Relaxed structures from a DFT study of the gas-phase protolysis AlCl3 + N2H4 → Al(NH2NH)Cl2 + HCl

They can include metastable forms and fragments. Learned potentials proposed many of the starting structures.

A free molecule (4 H and 2 N atoms, singlet), relaxed in ωB97X-D3(BJ):
6
pbc="F F F"
N 0.252 0.342 -0.613
H 0.895 0.957 -0.124
H -0.465 0.912 -1.042
N -0.386 -0.581 0.265
H 0.184 -1.417 0.308
H -0.479 -0.213 1.207

A free molecule (1 Al, 2 Cl, 3 H and 2 N atoms, singlet), relaxed in ωB97X-D3(BJ):
8
pbc="F F F"
Al -0.225 0.941 -0.392
Cl -0.4 1.423 -2.416
Cl 0.428 2.449 0.913
N -0.91 -0.597 0.23
H -1.258 -0.975 1.099
N 0.547 -0.796 0.09
H 0.764 -1.597 -0.492
H 1.054 -0.848 0.969

The reactants' complex (1 Al, 3 Cl, 4 H and 2 N atoms, singlet), relaxed in ωB97X-D3(BJ):
10
pbc="F F F"
Al 0.687 -1.111 -0.057
Cl 1.259 -2.095 1.712
Cl -0.839 -2.016 -1.206
Cl 2.209 -0.145 -1.161
N -0.292 0.469 0.633
H -1.078 0.198 1.223
H 0.298 1.047 1.229
N -0.826 1.342 -0.402
H -0.023 1.578 -0.984
H -1.397 0.734 -0.988

An intermediate (1 Al, 3 Cl, 4 H and 2 N atoms, singlet), relaxed in ωB97X-D3(BJ):
10
pbc="F F F"
Al 0.204 1.101 -0.861
Cl -0.175 -0.603 2.717
Cl 0.229 0.925 -2.932
Cl 0.464 2.866 0.161
N -0.801 -0.314 -0.055
H -1.03 -0.335 0.996
H -1.292 -1.045 -0.561
N 0.663 -0.553 -0.014
H 0.816 -0.635 1.047
H 0.922 -1.407 -0.499
